Relaxed structures from a DFT study of a Si vacancy near the interface of SiO2 on Si(110)

They can include metastable forms and reference structures, such as a clean host or a free molecule. Learned potentials proposed many of the starting structures, and made any amorphous part.

A periodic cell (H6O73Si151), relaxed in HSE06:
230
Lattice="10.8886 0 0 0 11.5491 0 -0.1241 0.8352 31.0585" pbc="T T T"
Si 1.531 4.101 0.56
Si 1.508 0.316 0.685
Si 7.933 2.171 0.676
Si 2.875 6.058 0.697
Si 7.95 6.094 0.664
Si 1.439 7.901 0.712
Si 2.911 2.203 0.815
Si 2.726 9.87 0.77
Si 8.057 9.932 0.838
Si 6.628 0.223 0.876
Si 6.673 4.141 0.894
Si 6.67 8.044 0.882
Si 9.509 2.205 2.482
Si 0.032 4.125 2.463
Si 9.512 6.045 2.48
Si 0.016 0.302 2.574
Si -0.009 7.96 2.586
Si 4.074 6.044 2.725
Si 9.541 9.913 2.652
Si 5.347 0.255 2.807
Si 4.054 2.211 2.837
Si 5.404 4.123 2.83
Si 5.379 8 2.812
Si 3.992 9.891 2.754
Si 8.191 2.196 4.494
Si 1.286 4.134 4.507
Si 8.185 6.045 4.491
Si 1.289 0.285 4.609
Si 6.822 0.273 4.613
Si 6.838 4.12 4.644
Si 2.659 6.047 4.587
Si 1.297 7.965 4.566
Si 6.829 7.978 4.635
Si 2.633 9.901 4.638
Si 8.187 9.905 4.593
Si 2.634 2.21 4.665
Si 5.427 0.278 6.511
Si 4.053 2.197 6.538
Si 9.502 2.192 6.464
Si 5.434 4.117 6.533
Si 10.845 4.127 6.456
Si 4.068 6.045 6.49
Si 9.49 6.052 6.459
Si 5.43 7.98 6.534
Si 10.852 7.969 6.504
Si 4.052 9.906 6.522
Si 9.509 9.902 6.535
Si 10.859 0.277 6.591
Si 6.776 0.273 8.432
Si 8.149 2.187 8.398
Si 1.338 4.118 8.375
Si 2.698 6.043 8.401
Si 8.125 6.053 8.392
Si 1.348 7.973 8.413
Si 2.693 2.192 8.455
Si 6.781 4.113 8.453
Si 6.773 7.987 8.469
Si 2.697 9.905 8.457
Si 8.15 9.91 8.452
Si 1.329 0.273 8.577
Si 9.529 2.178 10.32
Si -0.018 4.118 10.299
Si 4.044 6.047 10.328
Si 9.528 6.053 10.282
Si -0.006 7.981 10.337
Si 5.404 11.817 10.339
Si 4.04 2.183 10.368
Si 5.4 4.117 10.357
Si 5.393 7.975 10.382
Si 4.031 9.911 10.389
Si 9.531 9.908 10.371
Si 0.011 11.821 10.626
Si 8.123 2.181 12.189
Si 1.344 4.12 12.219
Si 6.803 4.143 12.235
Si 8.174 6.047 12.192
Si 2.688 6.052 12.242
Si 8.141 9.871 12.248
Si 6.786 11.793 12.225
Si 2.691 2.185 12.303
Si 1.342 7.99 12.275
Si 6.789 7.953 12.273
Si 2.697 9.913 12.351
Si 1.354 11.837 12.77
Si 9.488 2.131 14.062
Si 4.147 2.219 14.114
Si -0.018 4.051 14.121
Si 5.451 4.138 14.137
Si 4.087 6.064 14.127
Si 9.513 6.059 14.11
Si 5.432 11.817 14.137
Si 5.453 7.949 14.202
Si -0.023 8.037 14.184
Si 4.106 9.86 14.223
Si 9.461 9.966 14.161
Si 1.369 11.836 15.554
Si 1.494 4.078 15.924
Si 2.797 2.129 15.992
Si 8.221 2.168 15.99
Si 6.815 4.083 16.019
Si 8.092 6.034 15.966
Si 2.721 6.052 16.013
Si 8.044 9.88 16.013
Si 6.784 11.841 16.042
Si 1.312 7.968 16.125
Si 2.679 9.904 16.099
Si 6.703 7.946 16.184
Si 0.003 11.794 17.67
Si 9.696 2.316 17.83
Si 0.211 4.194 17.819
Si 9.518 5.91 17.768
Si 4.051 5.938 17.948
Si 10.658 7.955 17.941
Si 9.428 9.97 17.859
Si 4.11 2.144 17.964
Si 5.482 4.056 17.963
Si 5.466 11.78 17.974
Si 5.269 7.912 18.123
Si 3.993 9.972 18.102
O 1.026 11.574 18.958
O 8.694 2.695 19.094
O 8.617 5.446 19.077
H 3.216 2.183 19.156
O 6.425 4.02 19.322
O 0.988 4.365 19.278
O 3.149 5.86 19.314
O 8.643 10.226 19.293
O 6.428 11.681 19.304
O 3.187 10.273 19.52
O 6.083 7.664 19.553
Si 8.008 4.058 19.655
Si 1.752 10.723 20.144
Si 1.903 5.351 20.191
Si 0.273 7.965 20.208
Si 7.481 10.864 20.212
O 0.992 9.369 20.577
O 1.091 6.647 20.704
H 9.865 7.954 20.908
O 6.762 9.667 21.027
Si 6.143 8.177 21.079
O 8.313 4.069 21.217
O 8.075 11.91 21.289
O 2.429 4.559 21.484
O 1.791 11.599 21.497
O 4.669 8.232 21.759
O 6.992 7.191 22.063
O 3.001 2.12 22.305
O 4.889 3.955 22.332
Si 3.292 3.691 22.509
Si 8.699 4.575 22.68
Si 7.659 0.821 22.781
Si 1.982 0.977 22.811
O 6.559 1.993 22.775
O 9.173 6.13 22.756
Si 6.035 3.404 23.346
O 9.913 3.699 23.253
Si 8.106 7.247 23.258
O 0.63 1.659 23.385
Si 4.463 8.315 23.362
O 8.419 8.84 23.427
O 7.314 4.381 23.517
O 6.982 11.127 23.524
O 8.961 1.267 23.599
O 3.215 9.252 23.709
Si 10.157 2.272 23.972
O 4.107 6.852 23.979
O 5.832 8.882 24.028
O 2.9 4.025 24.052
O 2.619 11.719 24.065
Si 7.231 9.689 24.17
O 0.785 10.001 24.574
H 0.377 9.145 24.691
Si 2.378 10.238 24.677
O 5.318 3.272 24.802
O 7.861 6.825 24.825
Si 3.874 3.788 25.332
Si 3.6 6.696 25.514
O 10.106 2.524 25.581
O 1.999 6.96 25.642
O 7.615 9.926 25.72
O 10.294 7.151 25.952
O 9.072 4.876 26.144
O 3.986 5.228 26.071
Si 8.814 6.469 26.088
O 2.899 10.045 26.21
H 6.721 0.712 26.266
O 3.254 2.677 26.312
O 4.361 7.845 26.343
Si 0.818 7.038 26.742
Si 9.473 3.436 26.761
Si 6.802 10.886 26.755
O 5.333 10.28 26.926
Si 4.086 9.289 27.021
O 8.12 7.029 27.433
O 8.15 2.808 27.463
O 1.389 1.307 27.644
O 0.907 5.773 27.711
O 1.029 8.315 27.696
Si 2.666 2.283 27.752
O 10.509 3.595 27.997
O 7.513 10.852 28.204
O 9.886 12.018 28.407
O 2.201 3.637 28.512
O 9.712 9.42 28.541
O 3.771 1.501 28.64
Si 0.819 4.465 28.626
O 3.883 8.922 28.592
O 7.377 4.962 28.747
Si 7.467 3.368 28.822
Si 7.406 6.559 28.799
Si 0.56 12.115 28.812
O 5.949 2.849 28.915
O 5.898 7.147 28.875
Si 0.385 9.178 28.883
Si 8.941 10.795 28.908
O 1.137 10.609 28.961
Si 4.752 8.017 29.625
Si 4.814 2.064 29.734
O 8.315 2.94 30.147
O 8.271 6.996 30.112
O 0.68 1.306 30.248
O 0.581 4.853 30.178
O 0.508 8.504 30.343
O 3.738 7.039 30.43
O 8.807 10.871 30.508
O 5.527 0.899 30.594
O 3.998 3.025 30.746
O 5.51 8.998 30.659
H 3.547 10.71 30.69
H 5.58 5.027 30.83

A periodic cell (H6O73Si151, charge -2), relaxed in HSE06:
230
Lattice="10.8886 0 0 0 11.5491 0 -0.1241 0.8352 31.0585" pbc="T T T"
Si 1.499 4.098 0.571
Si 1.483 0.319 0.692
Si 7.9 2.169 0.693
Si 2.843 6.054 0.715
Si 7.923 6.093 0.676
Si 1.41 7.902 0.715
Si 2.883 2.205 0.833
Si 2.698 9.87 0.793
Si 8.027 9.938 0.84
Si 6.588 0.223 0.89
Si 6.64 4.141 0.903
Si 6.644 8.044 0.894
Si 9.469 2.207 2.492
Si -0.007 4.126 2.47
Si 9.474 6.048 2.495
Si 10.868 0.305 2.566
Si 10.842 7.965 2.586
Si 4.033 6.049 2.741
Si 9.502 9.917 2.653
Si 5.308 0.258 2.822
Si 5.368 4.13 2.839
Si 5.345 8.003 2.821
Si 3.952 9.892 2.782
Si 4.016 2.218 2.857
Si 8.146 2.203 4.501
Si 1.235 4.139 4.522
Si 8.143 6.052 4.512
Si 1.239 0.292 4.606
Si 6.777 0.279 4.631
Si 2.606 6.055 4.596
Si 1.244 7.973 4.579
Si 8.145 9.91 4.595
Si 2.587 2.216 4.684
Si 6.793 4.127 4.659
Si 6.784 7.984 4.651
Si 2.584 9.908 4.663
Si 5.374 0.286 6.531
Si 9.448 2.2 6.468
Si 5.374 4.128 6.541
Si 10.794 4.137 6.477
Si 4.01 6.055 6.496
Si 9.431 6.063 6.494
Si 5.37 7.987 6.544
Si 10.802 7.978 6.524
Si 9.456 9.913 6.537
Si 10.813 0.287 6.583
Si 3.997 2.205 6.57
Si 3.994 9.916 6.56
Si 8.074 2.208 8.384
Si 1.301 4.126 8.393
Si 2.661 6.055 8.42
Si 8.049 6.066 8.428
Si 1.31 7.986 8.431
Si 8.077 9.911 8.439
Si 6.705 0.283 8.461
Si 2.641 2.186 8.496
Si 6.701 4.117 8.469
Si 6.688 8.011 8.49
Si 2.64 9.934 8.503
Si 1.246 0.286 8.576
Si 9.478 2.175 10.264
Si 10.83 4.119 10.311
Si 4.042 6.062 10.332
Si 9.493 6.063 10.295
Si 9.483 9.932 10.317
Si 5.339 0.285 10.392
Si 5.327 4.087 10.389
Si 5.314 8.042 10.424
Si 10.842 7.999 10.352
Si 3.909 2.161 10.481
Si 3.888 9.976 10.51
Si 10.843 0.285 10.613
Si 8.151 2.201 12.188
Si 1.361 4.134 12.209
Si 6.79 4.123 12.228
Si 2.699 6.062 12.234
Si 8.13 6.058 12.203
Si 8.167 9.879 12.244
Si 6.803 11.806 12.236
Si 1.351 7.989 12.274
Si 6.778 7.993 12.272
Si 2.459 2.053 12.403
Si 2.451 10.063 12.481
Si 0.689 11.849 13.191
Si 9.794 2.033 13.866
Si 9.735 10.042 13.993
Si 4.085 2.199 14.102
Si -0.025 4.117 14.083
Si 5.442 4.104 14.133
Si 4.123 6.07 14.118
Si 9.52 6.057 14.102
Si 5.43 11.829 14.138
Si -0.033 7.979 14.158
Si 5.438 8 14.199
Si 4.052 9.9 14.224
Si 8.418 2.105 15.83
Si 1.377 11.837 15.751
Si 6.933 4.008 15.941
Si 1.524 4.081 15.874
Si 8.103 6.034 15.947
Si 8.23 9.93 15.882
Si 2.822 2.126 16.047
Si 2.75 6.056 15.998
Si 6.887 11.839 15.986
Si 1.349 7.975 16.093
Si 6.803 8.017 16.128
Si 2.708 9.921 16.167
Si 9.56 5.921 17.739
Si 9.752 2.305 17.789
Si 0.25 4.197 17.763
Si 9.494 9.996 17.834
Si 0.085 11.81 17.787
Si 5.595 4.042 17.892
Si 4.153 5.931 17.874
Si 10.706 7.965 17.911
Si 5.549 11.78 17.931
Si 4.209 2.16 17.951
Si 5.358 7.931 18.088
Si 4.059 9.97 18.119
O 8.708 2.712 19.022
O 8.706 5.469 19.094
H 3.386 2.19 19.198
O 1.066 4.361 19.213
O 1.019 11.605 19.154
O 6.484 4.079 19.299
O 3.292 5.795 19.281
O 8.637 10.161 19.255
O 6.469 11.689 19.307
O 6.135 7.635 19.547
Si 8.066 4.076 19.614
O 3.252 10.293 19.553
Si 2.005 5.321 20.113
Si 0.36 7.93 20.165
Si 1.82 10.689 20.213
Si 7.512 10.837 20.179
O 1.213 6.624 20.643
O 1.081 9.313 20.626
H 9.972 7.887 20.909
O 6.788 9.658 21.03
Si 6.181 8.163 21.057
O 8.372 4.041 21.19
O 8.132 11.864 21.276
O 2.48 4.514 21.431
O 1.861 11.493 21.628
O 4.71 8.221 21.757
O 7.024 7.183 22.062
O 3.035 2.091 22.326
O 4.929 3.919 22.307
Si 3.329 3.67 22.473
Si 8.733 4.55 22.652
Si 7.702 0.786 22.753
O 6.596 1.954 22.762
O 9.2 6.105 22.765
Si 2.029 0.957 22.866
Si 6.07 3.369 23.321
O 9.944 3.678 23.25
Si 8.132 7.224 23.253
O 0.665 1.638 23.426
Si 4.503 8.314 23.353
O 8.467 8.816 23.438
O 7.348 4.344 23.492
O 7.028 11.101 23.518
O 9.001 1.236 23.582
O 3.287 9.294 23.707
H 0.427 9.573 23.897
Si 10.178 2.256 23.975
O 2.937 4.026 24.017
O 4.108 6.861 23.972
O 5.875 8.856 24.038
Si 7.271 9.666 24.169
O 2.645 11.731 24.153
O 0.864 9.812 24.714
Si 2.429 10.225 24.708
O 5.343 3.246 24.778
O 7.849 6.803 24.816
Si 3.899 3.775 25.3
Si 3.6 6.68 25.504
O 10.088 2.508 25.585
O 2.001 6.92 25.639
O 7.644 9.917 25.721
O 4.017 5.213 26.044
O 10.27 7.105 25.952
O 9.022 4.848 26.146
Si 8.791 6.446 26.088
O 2.926 10.043 26.243
H 6.682 12.23 26.233
O 3.263 2.675 26.286
O 4.356 7.819 26.35
Si 0.803 7.047 26.716
Si 6.81 10.867 26.748
Si 9.453 3.421 26.766
O 5.364 10.218 26.949
Si 4.097 9.257 27.042
O 8.09 7.016 27.43
O 8.141 2.783 27.482
O 1.386 1.316 27.622
Si 2.663 2.294 27.728
O 0.892 5.795 27.714
O 1.014 8.325 27.669
O 10.502 3.603 27.986
O 7.522 10.884 28.193
O 9.891 12.029 28.409
O 2.196 3.655 28.471
O 9.705 9.434 28.541
O 3.762 1.514 28.624
Si 0.812 4.479 28.614
O 3.867 8.893 28.605
O 7.378 4.95 28.746
Si 7.454 3.357 28.836
Si 7.39 6.548 28.806
Si 0.569 12.122 28.8
O 5.928 2.857 28.922
O 5.875 7.121 28.884
Si 0.383 9.184 28.865
O 1.141 10.614 28.934
Si 8.941 10.811 28.913
Si 4.734 7.993 29.645
Si 4.787 2.072 29.74
O 8.248 6.994 30.117
O 0.697 1.314 30.231
O 8.293 2.928 30.161
O 0.575 4.844 30.169
O 0.508 8.511 30.323
O 3.716 7.023 30.446
O 8.783 10.886 30.508
O 5.497 0.904 30.595
O 3.958 3.028 30.741
O 5.494 8.989 30.657
H 3.519 10.71 30.712
H 5.561 5.023 30.826

A periodic cell (H6O73Si151, charge -1, net moment 1 μB), relaxed in HSE06:
230
Lattice="10.8886 0 0 0 11.5491 0 -0.1241 0.8352 31.0585" pbc="T T T"
Si 1.517 4.128 0.555
Si 1.503 0.349 0.657
Si 7.921 2.2 0.678
Si 2.861 6.081 0.71
Si 7.953 6.124 0.663
Si 1.437 7.934 0.706
Si 2.904 2.237 0.803
Si 2.723 9.903 0.77
Si 8.048 9.969 0.834
Si 6.612 0.255 0.881
Si 6.667 4.176 0.885
Si 6.673 8.072 0.888
Si 0.005 0.344 2.524
Si 9.498 2.248 2.471
Si 0.019 4.167 2.455
Si 9.508 6.091 2.478
Si 10.875 8.007 2.578
Si 9.532 9.956 2.642
Si 4.058 6.088 2.731
Si 5.332 0.297 2.809
Si 4.045 2.26 2.821
Si 5.394 4.172 2.816
Si 5.371 8.041 2.811
Si 3.982 9.93 2.759
Si 1.278 0.338 4.54
Si 8.172 2.251 4.476
Si 1.265 4.189 4.502
Si 8.178 6.104 4.487
Si 6.811 0.322 4.612
Si 2.618 2.265 4.641
Si 6.83 4.181 4.625
Si 2.641 6.102 4.589
Si 1.282 8.02 4.566
Si 6.816 8.03 4.636
Si 2.619 9.954 4.642
Si 8.176 9.954 4.585
Si 9.478 2.255 6.439
Si 5.413 0.335 6.51
Si 10.838 0.342 6.486
Si 4.053 2.268 6.5
Si 5.424 4.189 6.507
Si 10.819 4.196 6.453
Si 4.054 6.112 6.487
Si 9.464 6.13 6.469
Si 5.415 8.048 6.536
Si 10.842 8.033 6.508
Si 4.035 9.966 6.538
Si 9.492 9.962 6.526
Si 6.745 0.326 8.443
Si 1.315 0.36 8.412
Si 2.703 2.261 8.404
Si 8.115 2.253 8.368
Si 1.333 4.184 8.359
Si 6.77 4.189 8.423
Si 2.698 6.108 8.407
Si 8.078 6.148 8.4
Si 1.341 8.036 8.423
Si 6.711 8.098 8.502
Si 2.668 9.986 8.472
Si 8.146 9.981 8.46
Si 9.535 2.226 10.242
Si 4.019 2.272 10.348
Si 5.415 4.169 10.334
Si 10.844 4.19 10.27
Si 4.067 6.115 10.33
Si 9.497 6.123 10.275
Si -0.025 8.046 10.344
Si 9.597 10.036 10.341
Si 5.361 0.334 10.361
Si 0.138 0.418 10.447
Si 5.298 8.121 10.434
Si 3.837 10.077 10.532
Si 2.483 2.043 12.103
Si 8.195 2.167 12.167
Si 1.373 4.129 12.151
Si 6.819 4.106 12.22
Si 2.701 6.08 12.225
Si 8.132 6.06 12.188
Si 8.193 9.904 12.224
Si 6.801 11.808 12.224
Si 1.327 8.013 12.29
Si 6.785 8.014 12.266
Si 2.338 10.141 12.549
Si 9.765 1.966 13.918
Si 0.364 11.501 13.873
Si 3.995 2.133 13.97
Si 0.011 4.03 14.052
Si 5.4 4.04 14.09
Si 4.114 6.039 14.104
Si 9.502 5.956 14.092
Si 9.575 9.825 14.133
Si 5.404 11.813 14.117
Si -0.032 7.861 14.189
Si 5.407 7.99 14.181
Si 4.005 9.903 14.238
Si 8.371 2.064 15.869
Si 1.499 4.039 15.884
Si 6.872 3.961 15.931
Si 8.064 5.977 15.931
Si 2.806 2.092 15.975
Si 2.747 6.004 15.996
Si 8.117 9.863 16
Si 1.381 11.758 16.011
Si 6.825 11.81 15.996
Si 1.33 7.906 16.132
Si 6.724 7.948 16.147
Si 2.716 9.831 16.22
Si 9.515 5.874 17.737
Si 9.7 2.268 17.835
Si 0.212 4.147 17.775
Si 4.163 2.117 17.913
Si 5.549 4.002 17.895
Si 4.111 5.886 17.897
Si 10.679 7.907 17.947
Si 9.446 9.928 17.908
Si 0.007 11.765 17.943
Si 5.509 11.741 17.953
Si 5.318 7.875 18.134
Si 4.037 9.918 18.178
O 8.656 2.689 19.049
H 3.267 2.158 19.106
O 8.642 5.437 19.077
O 1.021 4.308 19.222
O 6.43 4.033 19.301
O 3.228 5.752 19.281
O 8.594 10.08 19.323
O 0.934 11.567 19.3
O 6.468 11.669 19.296
Si 8.009 4.055 19.634
O 6.117 7.598 19.573
O 3.199 10.262 19.58
Si 1.962 5.259 20.134
Si 0.326 7.869 20.212
Si 7.47 10.81 20.215
Si 1.789 10.631 20.303
O 1.16 6.551 20.675
O 1.065 9.238 20.679
H 9.925 7.84 20.927
O 6.705 9.651 21.048
Si 6.144 8.137 21.086
O 8.326 4.048 21.2
O 8.103 11.844 21.288
O 2.464 4.447 21.429
O 1.871 11.418 21.713
O 4.67 8.184 21.772
O 7.007 7.168 22.073
O 3.045 2.047 22.34
O 4.923 3.896 22.31
Si 3.328 3.629 22.486
Si 8.718 4.544 22.663
Si 7.696 0.775 22.774
O 6.6 1.952 22.776
O 9.189 6.098 22.765
Si 2.035 0.932 22.916
O 9.932 3.659 23.228
Si 6.066 3.362 23.336
Si 8.122 7.218 23.26
O 0.669 1.633 23.434
Si 4.483 8.303 23.374
O 8.452 8.812 23.427
O 7.339 4.343 23.509
O 7.015 11.094 23.534
O 9.008 1.216 23.582
O 3.272 9.289 23.728
H 0.427 9.535 23.925
Si 10.177 2.248 23.976
O 2.932 4.005 24.021
O 4.102 6.849 23.991
O 5.864 8.848 24.032
Si 7.261 9.655 24.178
O 2.647 11.73 24.214
O 0.851 9.818 24.734
Si 2.419 10.214 24.742
O 5.34 3.244 24.788
O 7.848 6.804 24.821
Si 3.895 3.769 25.31
Si 3.599 6.676 25.525
O 10.09 2.514 25.579
O 2.003 6.933 25.644
O 7.641 9.899 25.727
O 10.276 7.122 25.941
O 9.041 4.858 26.14
O 4.004 5.204 26.056
Si 8.802 6.455 26.087
H 6.702 12.225 26.229
O 3.266 2.665 26.29
O 2.914 10.023 26.272
O 4.364 7.812 26.368
Si 0.803 7.054 26.718
Si 6.812 10.863 26.749
Si 9.461 3.429 26.761
O 5.36 10.226 26.937
Si 4.103 9.254 27.055
O 8.107 7.03 27.427
O 8.143 2.796 27.467
O 1.391 1.312 27.607
Si 2.665 2.291 27.731
O 0.888 5.79 27.7
O 1.014 8.321 27.684
O 10.504 3.6 27.987
O 7.519 10.877 28.197
O 9.891 12.033 28.389
O 2.196 3.652 28.473
O 9.705 9.438 28.546
O 3.764 1.517 28.631
Si 0.815 4.481 28.608
O 3.882 8.905 28.619
O 7.392 4.967 28.744
Si 7.461 3.372 28.822
Si 7.411 6.564 28.804
Si 0.567 12.127 28.783
O 5.936 2.872 28.899
O 5.899 7.143 28.889
Si 0.383 9.19 28.87
O 1.139 10.621 28.935
Si 8.944 10.818 28.906
Si 4.801 2.092 29.727
Si 4.759 8.009 29.652
O 8.302 2.943 30.146
O 8.278 7.014 30.108
O 0.701 1.334 30.207
O 0.583 4.865 30.161
O 0.511 8.528 30.333
O 3.748 7.035 30.455
O 8.801 10.913 30.503
O 5.515 0.934 30.593
O 3.982 3.066 30.72
O 5.514 9.012 30.661
H 3.549 10.739 30.693
H 5.588 5.06 30.808
